Relaxed structures from a DFT study of Pd on Ru's site in Ru (P63/mmc)

They can include metastable forms and reference structures, such as a clean host or a free molecule. Learned potentials proposed many of the starting structures, and made any amorphous part.

A periodic cell (PdRu215), relaxed in r2SCAN:
216
Lattice="12.1703 -7.0265 0 0 -14.0531 0 0 0 -17.0541" pbc="T T T"
Ru 8.111 -17.175 -15.988
Ru 10.812 -17.156 -15.988
Ru 4.058 -14.835 -15.988
Ru 6.763 -14.832 -15.988
Ru 9.472 -14.842 -15.988
Pd 0 -12.492 -15.988
Ru 2.725 -12.496 -15.988
Ru 5.399 -12.493 -15.988
Ru 8.114 -12.492 -15.988
Ru 10.816 -12.491 -15.988
Ru 6.761 -10.152 -15.988
Ru 1.358 -10.129 -15.988
Ru 4.059 -10.148 -15.988
Ru 9.47 -10.14 -15.988
Ru 0 -7.806 -15.988
Ru 2.698 -7.816 -15.988
Ru 5.407 -7.806 -15.988
Ru 8.112 -7.808 -15.988
Ru 10.804 -7.823 -15.988
Ru 1.354 -5.464 -15.988
Ru 4.057 -5.465 -15.988
Ru 6.772 -5.466 -15.988
Ru 9.445 -5.47 -15.988
Ru 0 -3.126 -15.988
Ru 2.7 -3.113 -15.988
Ru 5.409 -3.125 -15.988
Ru 1.367 -0.796 -15.988
Ru 9.467 -17.957 -13.858
Ru 5.412 -15.616 -13.857
Ru 8.114 -15.615 -13.855
Ru 10.818 -15.612 -13.853
Ru 4.059 -13.274 -13.853
Ru 6.761 -13.271 -13.858
Ru 9.465 -13.274 -13.858
Ru 2.703 -10.931 -13.858
Ru 5.409 -10.93 -13.855
Ru 8.115 -10.93 -13.858
Ru 10.818 -10.93 -13.855
Ru 1.352 -8.585 -13.853
Ru 4.056 -8.588 -13.855
Ru 6.758 -8.59 -13.857
Ru 9.463 -8.59 -13.853
Ru 0 -6.242 -13.857
Ru 2.705 -6.247 -13.858
Ru 5.41 -6.245 -13.858
Ru 8.111 -6.247 -13.853
Ru 1.352 -3.903 -13.855
Ru 4.055 -3.904 -13.858
Ru 6.762 -3.904 -13.855
Ru 0 -1.56 -13.858
Ru 2.707 -1.563 -13.853
Ru 1.361 -13.277 -13.825
Ru 0 -10.92 -13.825
Ru 10.81 -6.251 -13.825
Ru 8.114 -17.176 -11.726
Ru 10.817 -17.172 -11.722
Ru 4.058 -14.835 -11.725
Ru 6.762 -14.833 -11.724
Ru 9.466 -14.833 -11.724
Ru 0 -12.492 -11.719
Ru 2.708 -12.493 -11.722
Ru 5.41 -12.492 -11.724
Ru 8.114 -12.492 -11.724
Ru 10.817 -12.491 -11.724
Ru 6.761 -10.15 -11.724
Ru 1.353 -10.146 -11.722
Ru 4.056 -10.15 -11.726
Ru 9.465 -10.15 -11.724
Ru 0 -7.806 -11.725
Ru 2.705 -7.806 -11.724
Ru 5.409 -7.807 -11.724
Ru 8.112 -7.808 -11.725
Ru 10.815 -7.81 -11.722
Ru 1.353 -5.465 -11.724
Ru 4.057 -5.465 -11.724
Ru 6.761 -5.465 -11.724
Ru 9.462 -5.466 -11.722
Ru 0 -3.122 -11.726
Ru 2.705 -3.123 -11.724
Ru 5.409 -3.124 -11.724
Ru 1.355 -0.783 -11.722
Ru 9.465 -17.956 -9.595
Ru 5.41 -15.615 -9.592
Ru 8.114 -15.615 -9.593
Ru 10.817 -15.614 -9.592
Ru 1.353 -13.273 -9.592
Ru 4.058 -13.272 -9.592
Ru 6.762 -13.273 -9.592
Ru 9.466 -13.272 -9.592
Ru 0 -10.929 -9.592
Ru 2.705 -10.93 -9.595
Ru 5.409 -10.93 -9.593
Ru 8.113 -10.93 -9.592
Ru 10.818 -10.93 -9.593
Ru 1.353 -8.587 -9.592
Ru 4.056 -8.588 -9.593
Ru 6.761 -8.588 -9.592
Ru 9.466 -8.589 -9.592
Ru 0 -6.245 -9.592
Ru 2.704 -6.245 -9.592
Ru 5.409 -6.246 -9.592
Ru 8.113 -6.246 -9.592
Ru 10.817 -6.246 -9.592
Ru 1.352 -3.903 -9.593
Ru 4.057 -3.904 -9.592
Ru 6.762 -3.904 -9.593
Ru 0 -1.562 -9.595
Ru 2.705 -1.562 -9.592
Ru 8.114 -17.177 -7.461
Ru 10.819 -17.176 -7.461
Ru 4.058 -14.834 -7.461
Ru 6.762 -14.834 -7.461
Ru 9.466 -14.834 -7.461
Ru 0 -12.492 -7.461
Ru 2.704 -12.492 -7.461
Ru 5.409 -12.491 -7.461
Ru 8.114 -12.492 -7.461
Ru 10.818 -12.491 -7.461
Ru 1.351 -10.149 -7.461
Ru 4.056 -10.15 -7.461
Ru 6.761 -10.149 -7.461
Ru 9.466 -10.15 -7.461
Ru 0 -7.806 -7.461
Ru 2.705 -7.807 -7.461
Ru 5.409 -7.808 -7.461
Ru 8.113 -7.808 -7.461
Ru 10.818 -7.806 -7.461
Ru 1.352 -5.464 -7.461
Ru 4.057 -5.465 -7.461
Ru 6.761 -5.465 -7.461
Ru 9.466 -5.466 -7.461
Ru 0 -3.122 -7.461
Ru 2.704 -3.123 -7.461
Ru 5.41 -3.123 -7.461
Ru 1.353 -0.78 -7.461
Ru 9.465 -17.956 -5.327
Ru 5.41 -15.615 -5.33
Ru 8.114 -15.615 -5.329
Ru 10.817 -15.614 -5.33
Ru 1.353 -13.273 -5.33
Ru 4.058 -13.272 -5.33
Ru 6.762 -13.273 -5.33
Ru 9.466 -13.272 -5.33
Ru 0 -10.929 -5.33
Ru 2.705 -10.93 -5.327
Ru 5.409 -10.93 -5.329
Ru 8.113 -10.93 -5.33
Ru 10.818 -10.93 -5.329
Ru 1.353 -8.587 -5.33
Ru 4.056 -8.588 -5.329
Ru 6.761 -8.588 -5.33
Ru 9.466 -8.589 -5.33
Ru 0 -6.245 -5.33
Ru 2.704 -6.245 -5.33
Ru 5.409 -6.246 -5.33
Ru 8.113 -6.246 -5.33
Ru 10.817 -6.246 -5.33
Ru 1.352 -3.903 -5.329
Ru 4.057 -3.904 -5.33
Ru 6.762 -3.904 -5.329
Ru 0 -1.562 -5.327
Ru 2.705 -1.562 -5.33
Ru 8.114 -17.176 -3.196
Ru 10.817 -17.172 -3.201
Ru 4.058 -14.835 -3.198
Ru 6.762 -14.833 -3.198
Ru 9.466 -14.833 -3.198
Ru 0 -12.492 -3.203
Ru 2.708 -12.493 -3.201
Ru 5.41 -12.492 -3.198
Ru 8.114 -12.492 -3.198
Ru 10.817 -12.491 -3.198
Ru 6.761 -10.15 -3.198
Ru 1.353 -10.146 -3.201
Ru 4.056 -10.15 -3.196
Ru 9.465 -10.15 -3.198
Ru 0 -7.806 -3.198
Ru 2.705 -7.806 -3.198
Ru 5.409 -7.807 -3.198
Ru 8.112 -7.808 -3.198
Ru 10.815 -7.81 -3.201
Ru 1.353 -5.465 -3.198
Ru 4.057 -5.465 -3.198
Ru 6.761 -5.465 -3.198
Ru 9.462 -5.466 -3.201
Ru 0 -3.122 -3.196
Ru 2.705 -3.123 -3.198
Ru 5.409 -3.124 -3.198
Ru 1.355 -0.783 -3.201
Ru 9.467 -17.957 -1.064
Ru 5.412 -15.616 -1.066
Ru 8.114 -15.615 -1.067
Ru 10.818 -15.612 -1.069
Ru 1.361 -13.277 -1.097
Ru 4.059 -13.274 -1.069
Ru 6.761 -13.271 -1.064
Ru 9.465 -13.274 -1.064
Ru 0 -10.92 -1.097
Ru 2.703 -10.931 -1.064
Ru 5.409 -10.93 -1.067
Ru 8.115 -10.93 -1.064
Ru 10.818 -10.93 -1.067
Ru 1.352 -8.585 -1.069
Ru 4.056 -8.588 -1.067
Ru 6.758 -8.59 -1.066
Ru 9.463 -8.59 -1.069
Ru 10.81 -6.251 -1.097
Ru 0 -6.242 -1.066
Ru 2.705 -6.247 -1.064
Ru 5.41 -6.245 -1.064
Ru 8.111 -6.247 -1.069
Ru 1.352 -3.903 -1.067
Ru 4.055 -3.904 -1.064
Ru 6.762 -3.904 -1.067
Ru 0 -1.56 -1.064
Ru 2.707 -1.563 -1.069
